Relaxed crystal structures

AcIr2Ga2 (P4/nmm), relaxed in r2SCAN:
{"group": "P4/nmm", "origin": 2, "cell": {"a": 4.363, "c": 10.339}, "sites": [["Ac", "2c", 0.25, 0.25, 0.2415], ["Ir", "2a", 0.75, 0.25, 0], ["Ir", "2c", 0.25, 0.25, 0.6291], ["Ga", "2b", 0.75, 0.25, 0.5], ["Ga", "2c", 0.25, 0.25, 0.8794]]}

LaIr2Ga2 (P4/nmm), relaxed in r2SCAN:
{"group": "P4/nmm", "origin": 2, "cell": {"a": 4.311, "c": 10.187}, "sites": [["La", "2c", 0.25, 0.25, 0.2398], ["Ir", "2a", 0.75, 0.25, 0], ["Ir", "2c", 0.25, 0.25, 0.6297], ["Ga", "2b", 0.75, 0.25, 0.5], ["Ga", "2c", 0.25, 0.25, 0.8763]]}

LaIr2In2 (P4/nmm), relaxed in r2SCAN:
{"group": "P4/nmm", "origin": 2, "cell": {"a": 4.521, "c": 10.87}, "sites": [["La", "2c", 0.25, 0.25, 0.2296], ["Ir", "2a", 0.75, 0.25, 0], ["Ir", "2c", 0.25, 0.25, 0.6346], ["In", "2b", 0.75, 0.25, 0.5], ["In", "2c", 0.25, 0.25, 0.874]]}

LaRh2In2 (P4/nmm), relaxed in r2SCAN:
{"group": "P4/nmm", "origin": 2, "cell": {"a": 4.573, "c": 10.571}, "sites": [["La", "2c", 0.25, 0.25, 0.2302], ["Rh", "2a", 0.75, 0.25, 0], ["Rh", "2c", 0.25, 0.25, 0.6303], ["In", "2b", 0.75, 0.25, 0.5], ["In", "2c", 0.25, 0.25, 0.8757]]}

LaIr2Al2 (P4/nmm), relaxed in r2SCAN:
{"group": "P4/nmm", "origin": 2, "cell": {"a": 4.296, "c": 10.235}, "sites": [["La", "2c", 0.25, 0.25, 0.2395], ["Ir", "2a", 0.75, 0.25, 0], ["Ir", "2c", 0.25, 0.25, 0.6321], ["Al", "2b", 0.75, 0.25, 0.5], ["Al", "2c", 0.25, 0.25, 0.8812]]}

LaRh2Ga2 (P4/nmm), relaxed in PBEsol:
{"group": "P4/nmm", "origin": 2, "cell": {"a": 4.294, "c": 9.978}, "sites": [["La", "2c", 0.25, 0.25, 0.2396], ["Rh", "2a", 0.75, 0.25, 0], ["Rh", "2c", 0.25, 0.25, 0.6278], ["Ga", "2b", 0.75, 0.25, 0.5], ["Ga", "2c", 0.25, 0.25, 0.8766]]}

LaIr2Ga2 (P4/nmm), relaxed in PBEsol:
{"group": "P4/nmm", "origin": 2, "cell": {"a": 4.269, "c": 10.177}, "sites": [["La", "2c", 0.25, 0.25, 0.2396], ["Ir", "2a", 0.75, 0.25, 0], ["Ir", "2c", 0.25, 0.25, 0.6306], ["Ga", "2b", 0.75, 0.25, 0.5], ["Ga", "2c", 0.25, 0.25, 0.8749]]}

AcIr2Al2 (P4/nmm), relaxed in r2SCAN:
{"group": "P4/nmm", "origin": 2, "cell": {"a": 4.34, "c": 10.438}, "sites": [["Ac", "2c", 0.25, 0.25, 0.2412], ["Ir", "2a", 0.75, 0.25, 0], ["Ir", "2c", 0.25, 0.25, 0.6314], ["Al", "2b", 0.75, 0.25, 0.5], ["Al", "2c", 0.25, 0.25, 0.8846]]}

AcIr2In2 (P4/nmm), relaxed in r2SCAN:
{"group": "P4/nmm", "origin": 2, "cell": {"a": 4.579, "c": 10.933}, "sites": [["Ac", "2c", 0.25, 0.25, 0.2332], ["Ir", "2a", 0.75, 0.25, 0], ["Ir", "2c", 0.25, 0.25, 0.6343], ["In", "2b", 0.75, 0.25, 0.5], ["In", "2c", 0.25, 0.25, 0.8765]]}

AcRh2In2 (P4/nmm), relaxed in r2SCAN:
{"group": "P4/nmm", "origin": 2, "cell": {"a": 4.621, "c": 10.713}, "sites": [["Ac", "2c", 0.25, 0.25, 0.2329], ["Rh", "2a", 0.75, 0.25, 0], ["Rh", "2c", 0.25, 0.25, 0.631], ["In", "2b", 0.75, 0.25, 0.5], ["In", "2c", 0.25, 0.25, 0.8783]]}
